Relaxed structures: Rh(001) on GeO2(100) (rutile structure)

The metal film is strained to fit the substrate, and the learned potential PET-MAD placed it. DFT then relaxed the substrate's upper half and the film's two nearest planes, with the rest of the film rigid.

The substrate's slab alone (24 Ge and 48 O atoms), relaxed in r2SCAN+rVV10:
72
Lattice="0 8.6059 0 -8.7952 0 0 0 0 27.0661" pbc="T T F"
O -7.205 2.859 5.5
O -2.808 2.859 5.5
O -7.205 5.728 5.5
O -2.808 5.728 5.5
O -7.205 8.596 5.5
O -2.808 8.596 5.5
Ge -6.687 1.425 6.474
Ge -2.289 1.425 6.474
Ge -6.687 4.294 6.474
Ge -2.289 4.294 6.474
Ge -6.687 7.162 6.474
Ge -2.289 7.162 6.474
O -5.612 0 7.255
O -1.214 0 7.255
O -5.612 2.868 7.255
O -1.214 2.868 7.255
O -5.612 5.737 7.255
O -1.214 5.737 7.255
O -7.887 1.433 7.864
O -3.49 1.433 7.864
O -7.887 4.301 7.864
O -3.49 4.301 7.864
O -7.887 7.17 7.864
O -3.49 7.17 7.864
Ge -4.41 2.868 8.679
Ge -0.013 2.868 8.679
Ge -4.41 5.736 8.679
Ge -0.013 5.736 8.679
Ge -4.41 8.605 8.679
Ge -0.013 8.605 8.679
O -5.252 1.434 9.542
O -0.854 1.434 9.542
O -5.252 4.303 9.542
O -0.854 4.303 9.542
O -5.252 7.171 9.542
O -0.854 7.171 9.542
O -7.46 -0.001 10.043
O -3.062 -0.001 10.043
O -7.46 2.868 10.043
O -3.062 2.868 10.043
O -7.46 5.736 10.043
O -3.062 5.736 10.043
Ge -6.608 1.434 10.892
Ge -2.21 1.434 10.892
Ge -6.608 4.302 10.892
Ge -2.21 4.302 10.892
Ge -6.608 7.171 10.892
Ge -2.21 7.171 10.892
O -5.686 -0.001 11.704
O -1.289 -0.001 11.704
O -5.686 2.868 11.704
O -1.289 2.868 11.704
O -5.686 5.736 11.704
O -1.289 5.736 11.704
O -7.808 1.433 12.316
O -3.41 1.433 12.316
O -7.808 4.302 12.316
O -3.41 4.302 12.316
O -7.808 7.17 12.316
O -3.41 7.17 12.316
Ge -4.489 2.867 13.089
Ge -0.091 2.867 13.089
Ge -4.489 5.736 13.089
Ge -0.091 5.736 13.089
Ge -4.489 8.605 13.089
Ge -0.091 8.605 13.089
O -5.018 1.433 14.057
O -0.62 1.433 14.057
O -5.018 4.302 14.057
O -0.62 4.302 14.057
O -5.018 7.17 14.057
O -0.62 7.17 14.057

The strained film alone (40 Rh atoms), relaxed in r2SCAN+rVV10:
40
Lattice="0 8.6059 0 -8.7952 0 0 0 0 27.0661" pbc="T T F"
Rh -8.219 0.375 16.536
Rh -5.581 1.235 16.536
Rh -2.942 2.096 16.536
Rh -0.304 2.957 16.536
Rh -6.46 3.817 16.536
Rh -3.822 4.678 16.536
Rh -1.183 5.538 16.536
Rh -7.34 6.399 16.536
Rh -4.701 7.26 16.536
Rh -2.063 8.12 16.536
Rh -3.827 0.376 18.296
Rh -1.188 1.236 18.296
Rh -7.345 2.097 18.296
Rh -4.706 2.957 18.296
Rh -2.068 3.818 18.296
Rh -8.224 4.679 18.296
Rh -5.586 5.539 18.296
Rh -2.947 6.4 18.296
Rh -0.308 7.26 18.296
Rh -6.465 8.121 18.296
Rh -8.224 0.375 20.14
Rh -5.586 1.236 20.14
Rh -2.947 2.097 20.14
Rh -0.308 2.957 20.14
Rh -6.465 3.818 20.14
Rh -3.827 4.678 20.14
Rh -1.188 5.539 20.14
Rh -7.345 6.4 20.14
Rh -4.706 7.26 20.14
Rh -2.067 8.121 20.14
Rh -3.827 0.375 22.034
Rh -1.188 1.236 22.034
Rh -7.345 2.097 22.034
Rh -4.706 2.957 22.034
Rh -2.068 3.818 22.034
Rh -8.224 4.678 22.034
Rh -5.586 5.539 22.034
Rh -2.947 6.399 22.034
Rh -0.308 7.26 22.034
Rh -6.465 8.121 22.034
